Relaxed structures from a DFT study of gaseous GeH(NH2); name: amidohydridogermanium

They can include metastable forms and fragments. An ion may have rearranged or come apart. Learned potentials proposed many of the starting structures.

The neutral form of GeH(NH2) (1 Ge, 3 H and 1 N atoms, singlet), relaxed in ωB97X-D3(BJ):
5
pbc="F F F"
Ge -0.751 1.079 -0.211
H 0.632 1.56 -0.844
N -0.086 -0.544 0.252
H 0.857 -0.857 0.089
H -0.651 -1.239 0.714

The cation of GeH(NH2) (1 Ge, 3 H and 1 N atoms, charge +1, doublet), relaxed in ωB97X-D3(BJ):
5
pbc="F F F"
Ge -0.265 1.078 -0.334
H 1.05 1.567 -0.997
N -0.265 -0.539 0.309
H 0.547 -1.145 0.26
H -1.065 -0.961 0.763

The anion of GeH(NH2) (1 Ge, 3 H and 1 N atoms, charge -1, doublet), relaxed in ωB97X-D3(BJ):
5
pbc="F F F"
Ge -0.792 1.035 -0.354
H 0.637 1.582 -0.886
N 0.01 -0.497 0.549
H 0.809 -0.871 0.051
H -0.663 -1.249 0.64
